Relaxed structures: Fm-3m Cu(111) on P4/nmm TaMoN(001)

5 cells of Cu(111) on 3 of TaMoN(001), with [1-21] along [110]; the film is strained by +3.3% and −0.6% in the plane and −0.7% along its normal. The learned potential PET-MAD placed the film on the substrate, for up to three pairs of terminations. DFT then relaxed up to 6 Å on each side of the interface, with the rest of the substrate held and the rest of the film rigid, and the same atoms of each slab alone.

The interface (Cu30Mo12N12Ta12), relaxed in r2SCAN+rVV10:
66
Lattice="3.0719 3.0719 0 -6.1437 3.0719 0 0 0 40.32" pbc="T T F"
N -0.003 1.529 7.169
N -3.075 4.601 7.169
N -0.003 4.601 7.169
Ta -4.61 3.066 7.532
Ta -1.538 3.066 7.532
Ta 1.534 3.066 7.532
Mo -0.004 1.532 9.364
Mo -3.076 4.604 9.364
Mo -0.005 4.604 9.364
Mo -4.614 3.068 10.849
Mo -1.542 3.068 10.849
Mo 1.53 3.068 10.849
Ta -3.072 1.536 12.685
Ta 0 1.536 12.685
Ta -3.072 4.608 12.685
N -4.608 3.072 13.023
N -1.536 3.072 13.023
N 1.536 3.072 13.023
N -3.072 1.536 14.939
N 0 1.536 14.939
N -3.072 4.608 14.939
Ta -4.608 3.072 15.278
Ta -1.536 3.072 15.278
Ta 1.536 3.072 15.278
Mo -0.001 1.535 17.122
Mo -3.073 4.607 17.12
Mo -0.002 4.607 17.122
Mo -4.61 3.07 18.605
Mo -1.539 3.07 18.613
Mo 1.534 3.069 18.612
Ta -0.001 1.524 20.543
Ta -0.013 4.608 20.548
Ta -3.079 4.6 20.584
N -4.615 3.067 20.749
N -1.532 3.058 20.771
N 1.522 3.074 20.769
Cu -1.207 2.793 22.931
Cu 1.311 3.347 22.919
Cu 0.688 0.906 23.155
Cu -3.64 2.161 23.178
Cu -3.012 4.61 23.267
Cu -0.769 1.361 25.052
Cu -0.112 3.779 25.064
Cu 1.706 2 25.157
Cu -5.01 2.611 25.2
Cu -2.544 3.188 25.164
Cu -2.121 1.793 27.142
Cu 0.318 2.424 27.143
Cu 2.787 3.062 27.155
Cu -3.948 3.674 27.169
Cu -1.486 4.266 27.157
Cu 0.781 1.022 29.181
Cu -3.52 2.251 29.181
Cu -1.062 2.866 29.181
Cu 1.395 3.48 29.181
Cu -2.905 4.709 29.181
Cu -0.636 1.45 31.197
Cu 1.822 2.064 31.197
Cu -4.936 2.679 31.197
Cu -2.479 3.293 31.197
Cu -0.021 3.908 31.197
Cu -2.046 1.884 33.202
Cu 0.412 2.498 33.202
Cu 2.869 3.113 33.202
Cu -3.889 3.727 33.202
Cu -1.431 4.341 33.202

The strained slab of Fm-3m Cu(111) alone (Cu30), relaxed in r2SCAN+rVV10:
30
Lattice="3.0719 3.0719 0 -6.1437 3.0719 0 0 0 24" pbc="T T F"
Cu 0.663 0.909 6.972
Cu -3.636 2.138 6.972
Cu -1.18 2.751 6.974
Cu 1.279 3.364 6.969
Cu -3.024 4.594 6.976
Cu -0.742 1.346 8.977
Cu 1.715 1.964 8.98
Cu -5.041 2.578 8.979
Cu -2.583 3.193 8.981
Cu -0.125 3.808 8.978
Cu -2.139 1.798 10.994
Cu 0.319 2.414 10.994
Cu 2.776 3.026 10.993
Cu -3.983 3.642 10.996
Cu -1.525 4.255 10.995
Cu 0.764 1.016 13.01
Cu -3.537 2.245 13.01
Cu -1.079 2.86 13.01
Cu 1.378 3.474 13.01
Cu -2.922 4.703 13.01
Cu -0.653 1.444 15.026
Cu 1.805 2.058 15.026
Cu -4.953 2.673 15.026
Cu -2.496 3.287 15.026
Cu -0.038 3.902 15.026
Cu -2.063 1.878 17.031
Cu 0.395 2.492 17.031
Cu 2.852 3.107 17.031
Cu -3.906 3.721 17.031
Cu -1.448 4.335 17.031
